Relaxed crystal structures

CrOBr (Pmmn), relaxed in r2SCAN+U:
{"group": "Pmmn", "origin": 2, "cell": {"a": 3.87, "b": 3.301, "c": 8.522}, "sites": [["Cr", "2a", 0.25, 0.25, 0.097], ["O", "2b", 0.25, 0.75, 0.9535], ["Br", "2b", 0.25, 0.75, 0.3138]]}

CrThOsO6 (P312), relaxed in r2SCAN+U:
{"group": "P312", "cell": {"a": 5.128, "c": 5.037}, "sites": [["Th", "1a", 0, 0, 0], ["Cr", "1d", "1/3", "2/3", 0.5], ["Os", "1f", "2/3", "1/3", 0.5], ["O", "6l", 0.3619, 0.0034, 0.2834]]}

CeCrOsO6 (P312), relaxed in r2SCAN+U:
{"group": "P312", "cell": {"a": 5.097, "c": 4.927}, "sites": [["Ce", "1a", 0, 0, 0], ["Cr", "1d", "1/3", "2/3", 0.5], ["Os", "1f", "2/3", "1/3", 0.5], ["O", "6l", 0.3594, 0.0036, 0.2806]]}

CeCrOsO6 (P312), relaxed in r2SCANh:
{"group": "P312", "cell": {"a": 5.08, "c": 4.9}, "sites": [["Ce", "1a", 0, 0, 0], ["Cr", "1d", "1/3", "2/3", 0.5], ["Os", "1f", "2/3", "1/3", 0.5], ["O", "6l", 0.358, 0.0034, 0.2801]]}

LaCrIrO6 (P312), relaxed in r2SCAN+U:
{"group": "P312", "cell": {"a": 5.146, "c": 5.157}, "sites": [["La", "1a", 0, 0, 0], ["Cr", "1d", "1/3", "2/3", 0.5], ["Ir", "1f", "2/3", "1/3", 0.5], ["O", "6l", 0.3733, 0.0025, 0.2932]]}

BiCrIrO6 (P312), relaxed in r2SCAN+U:
{"group": "P312", "cell": {"a": 5.142, "c": 4.873}, "sites": [["Bi", "1a", 0, 0, 0], ["Cr", "1d", "1/3", "2/3", 0.5], ["Ir", "1f", "2/3", "1/3", 0.5], ["O", "6l", 0.3706, 0.0018, 0.2824]]}

Cd2CrOsO6 (R3), relaxed in r2SCAN:
{"group": "R3", "cell": {"a": 5.275, "c": 14.985}, "sites": [["Cd", "3a", 0, 0, 0.364], ["Cd", "3a", 0, 0, 0.6338], ["Cr", "3a", 0, 0, 0.1598], ["Os", "3a", 0, 0, 0.8399], ["O", "9b", 0.3227, 0.0409, 0.24], ["O", "9b", 0.6835, 0.9653, 0.7609]]}

Ca2CrOsO6 (R3), relaxed in r2SCAN:
{"group": "R3", "cell": {"a": 5.325, "c": 15.033}, "sites": [["Ca", "3a", 0, 0, 0.362], ["Ca", "3a", 0, 0, 0.634], ["Cr", "3a", 0, 0, 0.1591], ["Os", "3a", 0, 0, 0.8391], ["O", "9b", 0.3224, 0.0461, 0.2395], ["O", "9b", 0.6849, 0.9633, 0.7604]]}

LaCrTeO6 (P312), relaxed in r2SCAN+U:
{"group": "P312", "cell": {"a": 5.173, "c": 5.21}, "sites": [["La", "1a", 0, 0, 0], ["Cr", "1d", "1/3", "2/3", 0.5], ["Te", "1f", "2/3", "1/3", 0.5], ["O", "6l", 0.3756, 0.0089, 0.2924]]}

CeCrOsO6 (Pna21), relaxed in r2SCAN+U:
{"group": "Pna2_1", "cell": {"a": 10.842, "b": 5.218, "c": 7.392}, "sites": [["Ce", "4a", 0.4484, 0.0491, 0.25], ["Cr", "4a", 0.3618, 0.5597, 0.5032], ["Os", "4a", 0.3617, 0.5612, 0.9957], ["O", "4a", 0.2859, 0.8847, 0.4377], ["O", "4a", 0.2883, 0.8802, 0.0618], ["O", "4a", 0.5247, 0.7381, 0.4549], ["O", "4a", 0.5246, 0.7385, 0.0426], ["O", "4a", 0.6177, 0.3181, 0.2502], ["O", "4a", 0.3567, 0.4402, 0.2472]]}

CeCrOsO6 (P-31c), relaxed in r2SCAN+U:
{"group": "P-31c", "cell": {"a": 5.096, "c": 9.852}, "sites": [["Ce", "2b", 0, 0, 0], ["Cr", "2c", "1/3", "2/3", 0.25], ["Os", "2d", "2/3", "1/3", 0.25], ["O", "12i", 0.3593, 0.0035, 0.1402]]}

CeCrOsO6 (P21/c), relaxed in r2SCAN+U:
{"group": "P2_1/c", "cell": {"a": 5.273, "b": 14.273, "c": 5.567, "beta": 90.4}, "sites": [["Ce", "4e", 0.7398, -0.0007, 0.2184], ["Cr", "4e", 0.3308, 0.1725, 0.3458], ["Os", "4e", 0.8412, 0.1736, 0.6425], ["O", "4e", 0.429, 0.0846, 0.0969], ["O", "4e", 0.93, 0.0896, 0.8962], ["O", "4e", 0.0395, 0.0926, 0.426], ["O", "4e", 0.5418, 0.0953, 0.5695], ["O", "4e", 0.1637, 0.2603, 0.134], ["O", "4e", 0.6791, 0.2601, 0.8608]]}
